Relaxed point defects in Cu2HgSnTe2Se2 (C2)

Each is one defect in a periodic cell, named by the atoms that it adds and removes. Nearby atoms may have rearranged, and its site needn't be the most stable one. Unless it was free, the lattice is the bulk crystal's, which may come from another functional.

One Se vacancy (Cu12Hg6Se11Sn6Te12, charge -2), relaxed in r2SCAN+rVV10:
47
Lattice="-3.9353 9.0456 -5.3978 3.9353 9.0456 5.3978 5.3852 0 -10.7606" pbc="T T T"
Cu 2.772 5.922 -12.142
Cu 2.993 12.357 -12.046
Te 0.925 7.638 -11.561
Hg 5.316 8.997 -10.759
Hg 5.334 15.178 -10.628
Te 3.442 4.343 -10.229
Te 3.071 10.616 -10.217
Cu 1.197 9.003 -9.416
Se 6.12 7.522 -8.655
Se -0.519 10.552 -8.707
Se 6.167 13.554 -8.65
Sn 4.13 0.52 -8.277
Sn 3.954 6.116 -8.226
Sn 3.975 12.252 -8.104
Se 1.854 7.535 -7.603
Se 1.795 13.562 -7.51
Cu 0.077 6.04 -6.927
Cu 6.79 9.059 -6.91
Cu -0.045 12.106 -6.912
Te -1.753 7.659 -6.058
Te 4.794 4.561 -6.045
Te 4.929 10.637 -6.038
Hg 2.559 2.889 -5.501
Hg 2.811 8.902 -5.475
Hg 2.684 15.137 -5.453
Te 0.652 10.647 -4.89
Te 0.407 4.605 -4.821
Te 6.997 7.637 -4.766
Cu -0.929 8.905 -4.011
Cu 5.224 5.974 -3.938
Cu 5.334 12.102 -3.946
Hg -2.597 11.066 -3.637
Se 3.41 7.454 -3.288
Se 3.522 13.597 -3.339
Sn 1.195 0.251 -2.732
Sn 1.371 12.272 -2.717
Sn 1.302 6.077 -2.626
Se 5.647 10.491 -2.172
Se -0.856 7.488 -2.13
Se -0.711 13.75 -2.137
Cu 3.935 8.965 -1.495
Te 2.145 10.608 -0.609
Te 1.931 4.381 -0.548
Te 4.323 7.571 0.597
Cu 2.456 5.989 1.354
Cu 2.567 12.006 1.509
Se 3.125 10.665 3.41

One Te vacancy (Cu12Hg6Se12Sn6Te11, charge -2), loosely relaxed in r2SCAN+rVV10:
47
Lattice="-3.9353 9.0456 -5.3978 3.9353 9.0456 5.3978 5.3852 0 -10.7606" pbc="T T T"
Se 2.112 10.529 -14.069
Cu 2.767 5.994 -12.289
Cu 2.921 11.835 -12.257
Te 0.944 7.59 -11.394
Hg 5.235 3.016 -10.809
Hg 5.357 15.048 -10.752
Hg 5.364 8.84 -10.694
Te 3.083 4.626 -10.138
Te 3.148 10.512 -10.129
Cu 1.132 9.095 -9.285
Se -0.572 10.716 -8.867
Se 6.249 13.514 -8.703
Se 6.044 7.393 -8.59
Sn 4.054 12.225 -8.095
Sn 3.952 5.887 -7.685
Se 1.769 7.487 -7.622
Se 1.867 13.493 -7.386
Cu 6.681 8.991 -6.921
Cu -0.022 11.979 -6.919
Cu 0.091 5.933 -6.8
Te -1.749 7.581 -6.03
Te 4.864 10.575 -5.987
Hg 2.59 8.933 -5.572
Hg 4.929 4.11 -5.377
Hg 2.688 15.031 -5.266
Te 0.781 4.39 -4.889
Te 7.003 7.537 -4.796
Te 0.402 10.588 -4.799
Cu -1.454 9.041 -3.926
Cu 5.273 11.979 -3.867
Cu 5.273 6.093 -3.592
Se 3.388 7.522 -3.325
Se 3.45 13.472 -3.208
Sn 1.254 6.088 -2.813
Sn 1.399 0.211 -2.75
Sn 1.263 12.164 -2.659
Sn 7.798 9.213 -2.635
Se -0.838 7.499 -2.171
Se -0.924 13.541 -2.109
Se 5.816 10.649 -1.953
Cu 4.097 9.016 -1.544
Te 2.146 4.587 -0.629
Te 2.17 10.509 -0.612
Te 4.361 7.574 0.609
Cu 2.726 12.042 1.391
Cu 2.478 6 1.481
Se 3.107 10.503 3.24

One Te vacancy (Cu12Hg6Se12Sn6Te11, charge -1, atomic moments summing to 0.8 μB), relaxed in r2SCAN+rVV10:
47
Lattice="-3.9353 9.0456 -5.3978 3.9353 9.0456 5.3978 5.3852 0 -10.7606" pbc="T T T"
Se 2.102 10.517 -14.067
Cu 2.738 6 -12.314
Cu 2.917 11.829 -12.271
Te 0.927 7.585 -11.388
Hg 5.251 3.022 -10.811
Hg 5.358 8.856 -10.703
Hg 5.352 15.055 -10.741
Te 3.086 4.627 -10.134
Te 3.124 10.537 -10.121
Cu 1.151 9.068 -9.271
Se -0.554 10.683 -8.856
Se 6.244 13.501 -8.7
Se 6.072 7.414 -8.579
Sn 4.055 12.22 -8.078
Sn 3.982 5.941 -7.764
Se 1.808 7.481 -7.577
Se 1.844 13.472 -7.429
Cu 6.699 9.008 -6.906
Cu -0.02 11.948 -6.912
Cu 0.1 5.932 -6.802
Te -1.742 7.573 -6.023
Te 4.869 10.574 -5.979
Hg 4.867 4.146 -5.479
Hg 2.6 8.957 -5.525
Hg 2.668 15.009 -5.294
Te 0.783 4.391 -4.883
Te 6.999 7.538 -4.793
Te 0.394 10.574 -4.788
Cu -1.465 9.028 -3.917
Cu 5.277 11.984 -3.86
Cu 5.252 6.082 -3.613
Se 3.385 7.522 -3.317
Se 3.449 13.482 -3.222
Sn 1.255 6.088 -2.794
Sn 1.381 0.202 -2.743
Sn 1.273 12.156 -2.665
Sn 7.785 9.203 -2.641
Se -0.844 7.498 -2.153
Se -0.906 13.538 -2.102
Se 5.822 10.652 -1.947
Cu 4.098 9.023 -1.543
Te 2.166 4.577 -0.614
Te 2.175 10.506 -0.601
Te 4.36 7.58 0.606
Cu 2.723 12.049 1.39
Cu 2.502 6.013 1.492
Se 3.106 10.515 3.241

One Hg vacancy (Cu12Hg5Se12Sn6Te12, charge -2), loosely relaxed in r2SCAN+rVV10:
47
Lattice="-3.9353 9.0456 -5.3978 3.9353 9.0456 5.3978 5.3852 0 -10.7606" pbc="T T T"
Se 2.204 10.654 -14.192
Cu 2.766 11.99 -12.298
Cu 2.875 5.929 -12.178
Te 1.017 7.553 -11.399
Te 3.458 4.406 -10.218
Te 3.154 10.606 -10.168
Cu 1.312 9.013 -9.304
Se 6.18 7.514 -8.619
Se -0.468 10.527 -8.643
Se 6.213 13.538 -8.64
Sn 4.009 6.12 -8.171
Sn 4.14 0.211 -8.093
Sn 4.025 12.24 -8.063
Se 1.895 7.506 -7.511
Se 1.835 13.54 -7.476
Cu 0.102 5.998 -6.875
Cu 6.825 9.072 -6.881
Cu -0.019 12.105 -6.839
Te 4.911 4.593 -6.002
Te -1.715 7.613 -6.01
Te 4.927 10.605 -5.98
Hg 2.696 2.963 -5.385
Hg 2.695 8.998 -5.387
Hg 2.693 15.062 -5.383
Te 0.478 4.591 -4.766
Te 7.105 7.612 -4.755
Te 0.462 10.602 -4.79
Cu 5.282 6.001 -3.89
Cu -1.438 9.074 -3.88
Cu 5.415 12.105 -3.929
Se 3.493 7.511 -3.256
Se 3.557 13.54 -3.293
Sn 1.246 0.207 -2.678
Sn 1.365 12.242 -2.704
Sn 1.382 6.121 -2.598
Se -0.792 7.511 -2.148
Se 5.854 10.526 -2.124
Se -0.824 13.537 -2.127
Cu 4.074 9.014 -1.456
Te 2.232 10.61 -0.596
Te 1.937 4.407 -0.549
Hg 0.002 8.969 -0.004
Hg 0.002 15.029 -0.005
Te 4.371 7.551 0.636
Cu 2.51 5.931 1.414
Cu 2.626 11.989 1.539
Se 3.183 10.652 3.43

One Sn vacancy (Cu12Hg6Se12Sn5Te12, charge -4), loosely relaxed in r2SCAN+rVV10:
47
Lattice="-3.9353 9.0456 -5.3978 3.9353 9.0456 5.3978 5.3852 0 -10.7606" pbc="T T T"
Se 2.132 10.337 -13.858
Cu 2.812 11.969 -12.292
Cu 2.659 6.096 -12.203
Te 0.886 7.843 -11.678
Hg 5.356 8.968 -10.735
Hg 5.16 15.197 -10.725
Hg 5.359 2.753 -10.412
Te 3.15 4.564 -10.19
Te 3.132 10.592 -10.132
Cu 1.258 8.947 -9.419
Se -0.447 10.548 -8.698
Se 6.216 13.594 -8.653
Se 6.2 7.516 -8.589
Sn 4.04 6.14 -8.074
Sn 4.04 12.259 -8.073
Se 1.88 7.514 -7.557
Se 1.863 13.592 -7.492
Cu 0.109 5.99 -6.865
Cu 0.09 12.052 -6.875
Cu 6.819 8.946 -6.723
Te 4.933 4.562 -5.957
Te -1.711 7.592 -5.988
Te 4.947 10.593 -6.017
Hg 2.721 2.757 -5.738
Hg 2.724 8.968 -5.414
Hg 2.924 15.193 -5.422
Te 0.564 4.528 -4.795
Te 0.497 10.589 -4.79
Te 7.19 7.846 -4.461
Cu 5.421 6.094 -3.941
Cu -1.406 9.085 -3.87
Cu 5.277 11.969 -3.86
Se 3.526 7.499 -3.259
Se 3.501 13.546 -3.29
Sn 1.347 0.161 -2.695
Sn 1.347 6.186 -2.694
Sn 1.349 12.235 -2.693
Se 5.948 10.338 -2.289
Se -0.833 7.499 -2.129
Se -0.801 13.548 -2.097
Cu 4.103 9.083 -1.516
Te 2.128 4.53 -0.589
Te 2.198 10.589 -0.596
Te 4.408 7.589 0.601
Cu 2.585 5.992 1.48
Cu 2.602 12.051 1.493
Se 3.141 10.546 3.312

One Sn vacancy (Cu12Hg6Se12Sn5Te12, charge -3, atomic moments summing to 0.8 μB), loosely relaxed in r2SCAN+rVV10:
47
Lattice="-3.9353 9.0456 -5.3978 3.9353 9.0456 5.3978 5.3852 0 -10.7606" pbc="T T T"
Se 2.185 10.341 -13.878
Cu 2.827 11.985 -12.314
Cu 2.651 6.099 -12.201
Te 0.888 7.863 -11.691
Hg 5.359 8.955 -10.727
Hg 5.137 15.177 -10.7
Hg 5.354 2.768 -10.414
Te 3.141 4.558 -10.191
Te 3.143 10.594 -10.144
Cu 1.272 8.956 -9.418
Se -0.451 10.545 -8.709
Se 6.218 13.592 -8.65
Se 6.212 7.506 -8.589
Sn 4.041 6.14 -8.074
Sn 4.04 12.253 -8.074
Se 1.871 7.506 -7.557
Se 1.861 13.59 -7.494
Cu 0.094 5.996 -6.853
Cu 0.079 12.06 -6.891
Cu 6.808 8.955 -6.726
Te 4.938 4.558 -5.956
Te -1.737 7.576 -5.972
Te 4.936 10.593 -6.002
Hg 2.727 2.769 -5.734
Hg 2.72 8.954 -5.42
Hg 2.944 15.175 -5.447
Te 0.576 4.523 -4.801
Te 0.509 10.601 -4.805
Te 7.19 7.862 -4.452
Cu 5.426 6.098 -3.942
Cu -1.344 9.073 -3.877
Cu 5.256 11.985 -3.835
Se 3.527 7.492 -3.266
Se 3.487 13.562 -3.292
Sn 1.348 0.16 -2.693
Sn 1.347 6.169 -2.693
Sn 1.348 12.225 -2.693
Se 5.896 10.342 -2.269
Se -0.834 7.492 -2.12
Se -0.79 13.563 -2.095
Cu 4.041 9.073 -1.509
Te 2.119 4.524 -0.587
Te 2.188 10.602 -0.581
Te 4.434 7.576 0.585
Cu 2.605 5.995 1.467
Cu 2.614 12.061 1.506
Se 3.145 10.544 3.323

One interstitial Se atom (Cu12Hg6Se13Sn6Te12, charge -2), loosely relaxed in r2SCAN+rVV10:
49
Lattice="-3.9353 9.0456 -5.3978 3.9353 9.0456 5.3978 5.3852 0 -10.7606" pbc="T T T"
Se 2.249 10.495 -13.966
Cu 2.93 6.017 -12.32
Cu 2.537 11.875 -12.046
Te 1.077 7.53 -11.375
Te 3.461 4.656 -10.218
Te 3.102 10.491 -10.018
Cu 1.275 8.879 -9.212
Se 6.222 13.543 -8.656
Se 6.195 7.519 -8.636
Se -0.5 10.379 -8.6
Sn 4.075 0.045 -8.077
Sn 4.075 12.228 -8.078
Sn 4.039 6.219 -7.984
Se 1.898 13.521 -7.513
Se 1.849 7.493 -7.374
Cu 6.761 9.005 -6.851
Cu 0.148 11.947 -6.885
Cu 0.081 5.948 -6.776
Te 4.994 10.639 -5.983
Te 4.703 4.501 -5.896
Te -1.689 7.59 -5.852
Hg 2.641 9.224 -5.464
Hg 3.111 14.648 -5.398
Hg 2.553 2.849 -5.203
Te 7.108 7.532 -4.774
Te 0.485 10.755 -4.658
Te 0.417 4.567 -4.648
Cu 5.726 12.022 -3.975
Cu 5.275 5.982 -3.903
Cu -1.286 9.083 -3.85
Se 1.129 15.21 -3.713
Se 3.494 7.558 -3.444
Se 4.005 13.405 -3.174
Sn 1.399 6.245 -2.664
Sn 1.346 12.718 -2.706
Se -0.714 7.604 -2.059
Se 5.98 10.569 -2.138
Cu 3.992 9.329 -1.968
Se -1.209 13.434 -1.917
Te 2.238 10.826 -0.702
Te 2.39 4.635 -0.62
Hg 0.023 14.943 -0.124
Hg 0.256 2.967 0.02
Hg 0.091 9.177 0.047
Te 3.632 8.282 0.311
Cu 2.628 5.946 1.602
Cu 2.586 11.954 1.618
Sn 5.169 8.966 2.621
Se 3.189 10.534 3.435

One interstitial Se atom (Cu12Hg6Se13Sn6Te12, charge -1, atomic moments summing to 0.7 μB), loosely relaxed in r2SCAN+rVV10:
49
Lattice="-3.9353 9.0456 -5.3978 3.9353 9.0456 5.3978 5.3852 0 -10.7606" pbc="T T T"
Se 2.245 10.507 -13.973
Cu 2.93 6.01 -12.309
Cu 2.611 11.899 -12.07
Te 1.092 7.558 -11.377
Te 3.39 4.644 -10.197
Te 3.113 10.496 -10.033
Cu 1.273 8.912 -9.213
Se 6.175 7.507 -8.608
Se -0.499 10.412 -8.618
Se 6.22 13.541 -8.649
Sn 4.072 0.063 -8.08
Sn 4.071 12.222 -8.086
Sn 4.029 6.2 -7.978
Se 1.886 13.507 -7.521
Se 1.866 7.503 -7.395
Cu 0.117 11.965 -6.886
Cu 0.126 5.955 -6.769
Cu 6.767 9.011 -6.846
Te 4.983 10.628 -5.99
Te 4.773 4.51 -5.897
Te -1.666 7.595 -5.881
Hg 3.128 14.681 -5.468
Hg 2.654 9.196 -5.45
Hg 2.583 2.877 -5.252
Te 7.116 7.538 -4.777
Te 0.422 4.546 -4.661
Te 0.472 10.725 -4.689
Cu 5.656 11.997 -3.963
Cu 5.286 5.995 -3.89
Cu -1.315 9.072 -3.859
Se 1.188 15.202 -3.736
Se 3.491 7.551 -3.419
Se 3.956 13.418 -3.166
Sn 1.369 12.646 -2.777
Sn 1.389 6.231 -2.675
Se -0.726 7.589 -2.076
Se 5.941 10.54 -2.121
Cu 3.947 9.292 -1.888
Se -1.104 13.422 -1.946
Te 2.181 10.817 -0.693
Te 2.355 4.64 -0.605
Hg 0.038 14.971 -0.093
Hg 0.205 2.988 0.043
Hg 0.068 9.126 0.044
Te 3.687 8.23 0.396
Cu 2.647 5.988 1.608
Cu 2.577 11.95 1.606
Sn 5.18 9.051 2.676
Se 3.171 10.559 3.445

One interstitial Se atom (Cu12Hg6Se13Sn6Te12, charge -3, atomic moments summing to 0.7 μB), loosely relaxed in r2SCAN+rVV10:
49
Lattice="-3.9353 9.0456 -5.3978 3.9353 9.0456 5.3978 5.3852 0 -10.7606" pbc="T T T"
Se 2.228 10.482 -13.975
Sn 0.129 9.075 -13.468
Cu 2.955 6.005 -12.292
Cu 2.475 11.871 -12.065
Te 1.112 7.544 -11.36
Te 3.501 4.629 -10.208
Te 3.149 10.54 -10.027
Cu 1.361 8.909 -9.214
Se 6.17 7.523 -8.651
Se 6.234 13.575 -8.667
Se -0.335 10.443 -8.536
Sn 4.091 12.271 -8.072
Sn 4.045 6.204 -7.966
Se 1.932 13.594 -7.496
Se 1.86 7.496 -7.384
Cu 6.724 9.001 -6.865
Cu 0.227 12.014 -6.84
Cu 0.124 5.936 -6.746
Te 4.967 10.646 -5.987
Te 4.642 4.466 -5.883
Te -1.656 7.567 -5.824
Hg 2.574 9.275 -5.485
Hg 3.128 14.685 -5.348
Hg 2.518 2.742 -5.126
Te 7.092 7.542 -4.788
Te 0.435 4.546 -4.626
Te 0.463 10.807 -4.599
Cu 5.726 12.021 -3.98
Cu 5.272 5.98 -3.937
Cu -1.293 9.086 -3.84
Se 1.074 15.204 -3.737
Se 3.472 7.553 -3.516
Se 4.02 13.417 -3.165
Sn 1.406 6.249 -2.648
Sn 1.344 12.768 -2.616
Se 5.963 10.553 -2.138
Se -0.708 7.611 -2.042
Cu 4.007 9.265 -1.989
Se -1.27 13.443 -1.913
Te 2.295 10.799 -0.702
Te 2.357 4.596 -0.62
Hg 0.023 14.982 -0.172
Hg 0.242 2.874 -0.054
Hg 0.109 9.216 0.021
Te 3.519 8.193 0.242
Cu 2.558 5.902 1.592
Cu 2.571 11.958 1.608
Sn 5.23 8.973 2.553
Se 3.139 10.501 3.39

One interstitial Te atom (Cu12Hg6Se12Sn6Te13, charge -2), relaxed in r2SCAN+rVV10:
49
Lattice="-3.9353 9.0456 -5.3978 3.9353 9.0456 5.3978 5.3852 0 -10.7606" pbc="T T T"
Se 2.386 10.469 -14.044
Sn 0.237 9.09 -13.602
Cu 3.143 6.044 -12.329
Cu 2.686 11.913 -12.129
Te 1.337 7.762 -11.512
Hg 5.404 9.443 -10.609
Te 3.598 4.507 -10.282
Te 3.193 10.895 -9.831
Cu 1.466 9.096 -9.315
Se 6.039 7.568 -8.706
Se -0.484 10.395 -8.725
Se 6.302 13.569 -8.596
Sn 3.992 6.159 -8.091
Sn 4.041 12.678 -7.56
Se 1.563 13.573 -7.621
Se 1.88 7.541 -7.522
Cu 6.786 8.936 -6.905
Cu 0.005 11.873 -6.93
Cu 0.309 5.913 -6.745
Te -1.685 7.413 -6.057
Te 4.784 4.523 -6.013
Te 5.027 10.535 -5.987
Hg 2.664 9.17 -5.48
Hg 2.596 2.925 -5.338
Hg 1.57 14.72 -5.127
Te 4.278 14.405 -4.871
Te 7.143 7.48 -4.84
Te 0.421 10.588 -4.784
Te 0.46 4.569 -4.576
Cu 5.185 6.049 -4.015
Cu -1.295 8.876 -3.974
Cu 5.837 11.858 -3.982
Se 3.501 7.616 -3.379
Sn 1.3 12.747 -3.048
Se 4.075 12.97 -2.661
Sn 1.434 6.269 -2.636
Se 6.025 10.396 -2.099
Se -1.1 13.527 -2.087
Se -0.598 7.68 -2.031
Cu 3.974 9.204 -1.668
Te 2.119 10.843 -0.901
Te 2.299 4.6 -0.602
Hg 0.295 2.753 -0.089
Hg 0.03 14.815 -0.063
Te 3.958 7.89 0.543
Cu 2.519 11.922 1.395
Cu 2.398 6.012 1.549
Sn 5.241 9.083 2.689
Se 3.136 10.501 3.246

One interstitial Cu atom (Cu13Hg6Se12Sn6Te12, charge +1), loosely relaxed in r2SCAN+rVV10:
49
Lattice="-3.9353 9.0456 -5.3978 3.9353 9.0456 5.3978 5.3852 0 -10.7606" pbc="T T T"
Se 2.266 10.519 -13.99
Cu 2.813 12.063 -12.238
Cu 2.765 5.947 -12.139
Te 0.993 7.652 -11.331
Te 3.18 10.63 -10.156
Te 3.434 4.482 -10.11
Cu 1.371 9.083 -9.236
Se -0.439 10.553 -8.669
Se 6.162 7.574 -8.648
Se 6.187 13.58 -8.622
Sn 4.025 0.132 -8.11
Sn 4.038 12.238 -8.077
Sn 4.052 6.233 -8.025
Se 1.893 7.547 -7.493
Se 1.853 13.537 -7.519
Cu 0.085 12.035 -6.864
Cu 0.146 6.054 -6.821
Cu 6.725 9.026 -6.839
Te 4.919 4.581 -5.972
Te -1.721 7.591 -5.985
Te 4.917 10.629 -5.975
Hg 2.515 15.149 -5.462
Hg 2.695 2.977 -5.401
Hg 2.699 9.026 -5.366
Cu 4.902 14.128 -5.16
Te 0.473 4.571 -4.775
Te 7.077 7.563 -4.777
Te 0.434 10.572 -4.794
Cu 5.232 6.008 -3.887
Cu -1.378 8.983 -3.869
Cu 5.378 12.031 -3.882
Se 3.483 7.534 -3.253
Se 3.553 13.567 -3.202
Sn 1.325 12.233 -2.753
Sn 1.362 0.16 -2.693
Sn 1.332 6.193 -2.696
Se -0.842 7.474 -2.093
Se 5.828 10.519 -2.094
Se -0.82 13.568 -2.139
Cu 4.01 9.061 -1.485
Te 2.242 4.616 -0.59
Te 2.197 10.651 -0.627
Hg 0.269 2.706 -0.134
Hg -0.007 9.017 -0.049
Hg -0.005 15.019 -0.013
Te 4.316 7.639 0.626
Cu 2.511 6.036 1.513
Cu 2.55 12.069 1.471
Se 3.097 10.515 3.216

One interstitial Hg atom (Cu12Hg7Se12Sn6Te12, charge +2), relaxed in r2SCAN+rVV10:
49
Lattice="-3.9353 9.0456 -5.3978 3.9353 9.0456 5.3978 5.3852 0 -10.7606" pbc="T T T"
Se 2.334 10.573 -14.042
Cu 3.048 5.846 -12.321
Cu 2.83 12.051 -12.234
Te 1.054 7.434 -11.533
Te 3.176 4.556 -10.162
Te 3.096 10.552 -10.201
Cu 1.128 9.024 -9.418
Se 6.15 13.518 -8.676
Se 6.152 7.534 -8.645
Se -0.511 10.623 -8.485
Sn 4.137 0.142 -8.259
Sn 3.988 6.219 -8.086
Sn 4.012 12.157 -8.124
Se 1.844 7.572 -7.567
Se 1.895 13.577 -7.61
Cu 6.714 9.034 -6.872
Cu 0.158 6.069 -6.811
Cu 0.245 12.14 -6.717
Te 4.942 4.604 -6.012
Te 4.871 10.578 -6.01
Te -1.704 7.563 -5.914
Hg 2.69 3.141 -5.39
Hg 2.692 8.928 -5.385
Hg 2.696 14.753 -5.384
Te 7.09 7.562 -4.851
Te 0.441 4.603 -4.752
Te 0.514 10.578 -4.756
Cu 5.229 6.071 -3.953
Cu 5.141 12.139 -4.048
Cu -1.329 9.036 -3.892
Se 3.538 7.571 -3.202
Se 3.491 13.576 -3.155
Sn 1.395 6.217 -2.681
Sn 1.374 12.154 -2.642
Sn 1.248 0.147 -2.51
Se 5.892 10.616 -2.285
Se -0.768 7.533 -2.122
Se -0.766 13.513 -2.088
Cu 4.251 9.017 -1.35
Te 2.209 4.556 -0.603
Te 2.287 10.55 -0.563
Hg -0.001 2.932 -0.004
Hg -0.002 9.025 -0.004
Hg 6.625 9.048 0.014
Hg 0 15.025 -0.004
Te 4.329 7.427 0.766
Cu 2.552 12.05 1.47
Cu 2.334 5.843 1.559
Se 3.048 10.571 3.276

One interstitial Hg atom (Cu12Hg7Se12Sn6Te12, charge +1, atomic moments summing to 0.7 μB), relaxed in r2SCAN+rVV10:
49
Lattice="-3.9353 9.0456 -5.3978 3.9353 9.0456 5.3978 5.3852 0 -10.7606" pbc="T T T"
Se 2.293 10.537 -14.04
Cu 3.025 5.859 -12.325
Cu 2.798 12.028 -12.243
Te 1.1 7.423 -11.514
Te 3.19 4.555 -10.172
Te 3.096 10.535 -10.214
Cu 1.156 9.004 -9.389
Se 6.187 13.503 -8.693
Se 6.142 7.516 -8.626
Se -0.396 10.631 -8.352
Sn 4.059 0.155 -8.193
Sn 4.022 12.171 -8.17
Sn 3.985 6.191 -8.072
Se 1.933 13.605 -7.591
Se 1.854 7.555 -7.542
Cu 6.713 9.04 -6.868
Cu 0.152 6.057 -6.803
Cu 0.284 12.191 -6.666
Te 4.864 10.611 -6.05
Te 4.909 4.571 -6.002
Te -1.713 7.567 -5.924
Hg 2.692 0.115 -5.384
Hg 2.691 3.017 -5.386
Hg 2.692 8.967 -5.384
Hg 2.692 14.879 -5.385
Te 0.473 4.569 -4.764
Te 7.097 7.565 -4.842
Te 0.519 10.608 -4.714
Cu 5.101 12.195 -4.099
Cu 5.232 6.057 -3.962
Cu -1.331 9.04 -3.894
Se 3.53 7.556 -3.225
Se 3.45 13.608 -3.176
Sn 1.4 6.189 -2.697
Sn 1.325 0.156 -2.575
Sn 1.362 12.17 -2.598
Se 5.779 10.629 -2.417
Se -0.756 7.514 -2.14
Se -0.804 13.501 -2.073
Cu 4.228 9.002 -1.377
Te 2.195 4.556 -0.594
Te 2.289 10.535 -0.551
Hg 0 2.891 -0.004
Hg -0.001 9.011 -0.004
Hg 0 15.023 -0.004
Te 4.286 7.423 0.749
Cu 2.583 12.028 1.48
Cu 2.36 5.86 1.561
Se 3.09 10.535 3.274

One interstitial Sn atom (Cu12Hg6Se12Sn7Te12, charge +2), relaxed in r2SCAN+rVV10:
49
Lattice="-3.9353 9.0456 -5.3978 3.9353 9.0456 5.3978 5.3852 0 -10.7606" pbc="T T T"
Se 2.278 10.557 -14.076
Cu 2.766 6.036 -12.328
Cu 2.793 12.02 -12.263
Te 1.012 7.647 -11.426
Hg 5.305 15.004 -10.788
Te 3.242 4.622 -10.274
Te 3.156 10.613 -10.179
Cu 1.394 8.991 -9.298
Se 6.357 7.653 -8.741
Se 6.166 13.564 -8.675
Se -0.356 10.423 -8.494
Sn 4.073 0.178 -8.153
Sn 4.24 6.348 -8.211
Sn 4.017 12.243 -8.113
Se 1.845 13.528 -7.551
Se 1.941 7.523 -7.521
Sn 1.933 4.41 -7.365
Cu -0.114 5.971 -6.849
Cu 6.793 9.025 -6.845
Cu 0.132 12.038 -6.795
Te 4.91 10.574 -6.085
Te 4.96 4.615 -6.046
Te -1.793 7.596 -5.94
Hg 2.664 15.203 -5.668
Hg 2.691 9.019 -5.375
Hg 2.767 2.847 -5.015
Te 7.058 7.582 -4.778
Te 0.452 10.561 -4.771
Te 0.393 4.555 -4.632
Cu 5.151 12.008 -4.048
Cu 5.24 5.992 -3.927
Cu -1.358 9.01 -3.864
Se 3.316 13.624 -3.439
Se 3.525 7.545 -3.287
Sn 1.324 0.122 -2.676
Sn 1.265 12.209 -2.701
Sn 1.375 6.271 -2.642
Se -0.812 7.528 -2.1
Se 5.819 10.511 -2.134
Se -0.854 13.553 -2.144
Cu 4.014 9.033 -1.493
Te 2.262 4.601 -0.608
Te 2.253 10.656 -0.637
Hg 0.004 9.106 -0.091
Hg 0.087 2.969 -0.043
Te 4.412 7.622 0.586
Cu 2.64 6.018 1.468
Cu 2.464 11.974 1.52
Se 3.146 10.544 3.291

One interstitial Sn atom (Cu12Hg6Se12Sn7Te12, charge +1, atomic moments summing to 0.7 μB), relaxed in r2SCAN+rVV10:
49
Lattice="-3.9353 9.0456 -5.3978 3.9353 9.0456 5.3978 5.3852 0 -10.7606" pbc="T T T"
Se 2.249 10.522 -14.082
Cu 2.784 6.008 -12.341
Cu 2.752 11.983 -12.277
Te 1.033 7.629 -11.453
Hg 5.223 14.975 -10.761
Te 3.241 4.64 -10.247
Te 3.136 10.575 -10.182
Cu 1.343 8.96 -9.311
Se 6.636 7.695 -8.778
Se 6.164 13.534 -8.681
Se -0.385 10.43 -8.524
Sn 4.265 6.655 -8.26
Sn 4.03 0.173 -8.138
Sn 4.019 12.202 -8.109
Se 1.855 13.515 -7.563
Se 1.667 7.514 -7.462
Sn 2.018 4.536 -7.407
Cu -0.195 5.955 -6.836
Cu 6.818 9.058 -6.85
Cu 0.14 12.015 -6.814
Te 4.945 4.648 -6.132
Te 4.887 10.537 -6.057
Te -1.895 7.572 -5.924
Hg 2.736 15.125 -5.631
Hg 2.657 8.952 -5.416
Hg 2.824 2.977 -4.99
Te 7.006 7.593 -4.773
Te 0.436 10.536 -4.775
Te 0.396 4.568 -4.639
Cu 5.201 5.951 -3.958
Cu 5.181 12.022 -4.037
Cu -1.38 8.983 -3.868
Se 3.3 13.575 -3.404
Se 3.52 7.534 -3.285
Sn 1.312 0.124 -2.671
Sn 1.248 12.165 -2.703
Sn 1.366 6.264 -2.64
Se -0.81 7.53 -2.081
Se 5.837 10.56 -2.104
Se -0.87 13.509 -2.138
Cu 4.026 9.064 -1.517
Te 2.289 4.593 -0.62
Te 2.246 10.649 -0.63
Hg 0.083 3.02 0.013
Hg 0.025 9.054 -0.007
Te 4.512 7.63 0.541
Cu 2.795 5.972 1.447
Cu 2.503 11.973 1.521
Se 3.182 10.592 3.327

Se in place of one Cu atom (Cu11Hg6Se13Sn6Te12, charge +1), relaxed in r2SCAN+rVV10:
48
Lattice="-3.9353 9.0456 -5.3978 3.9353 9.0456 5.3978 5.3852 0 -10.7606" pbc="T T T"
Se 1.94 11.143 -13.986
Cu 2.789 5.907 -12.26
Cu 2.827 12.268 -12.031
Te 1.07 7.633 -11.471
Hg 5.441 9.029 -10.634
Te 3.118 4.506 -10.163
Te 3.168 10.592 -10.15
Cu 1.332 9.001 -9.329
Se -0.456 10.504 -8.752
Se 6.199 13.512 -8.674
Se 6.216 7.458 -8.606
Sn 4.049 0.236 -8.12
Sn 4.059 6.129 -8.098
Sn 4.056 12.191 -8.07
Se 1.832 7.4 -7.622
Se 1.892 13.458 -7.41
Cu 0.021 5.905 -6.993
Cu 0.059 11.954 -6.942
Cu 6.688 8.935 -6.787
Te -1.578 7.633 -6.079
Te 4.85 10.528 -5.967
Te 4.852 4.694 -5.848
Hg 2.74 8.728 -5.53
Hg 2.66 3.013 -5.426
Hg 2.792 15.089 -5.41
Te 0.422 4.56 -4.823
Te 0.415 10.478 -4.807
Te 7.167 7.524 -4.72
Cu 5.264 11.949 -3.905
Cu 5.333 6.008 -3.723
Se 3.476 13.459 -3.365
Se 3.534 7.536 -3.263
Se -1.435 9.63 -3.105
Sn 1.368 0.072 -2.763
Sn 1.45 6.102 -2.747
Sn 1.309 12.193 -2.716
Se 5.808 10.513 -2.086
Se -0.764 13.611 -2.092
Se -0.641 7.262 -1.844
Cu 4.036 9.02 -1.473
Te 2.273 4.533 -0.604
Te 2.229 10.596 -0.634
Hg -0.075 3.089 -0.442
Hg 0.175 15.126 -0.018
Te 4.423 7.533 0.544
Cu 2.605 5.994 1.476
Cu 2.575 11.999 1.471
Se 3.078 10.391 3.177
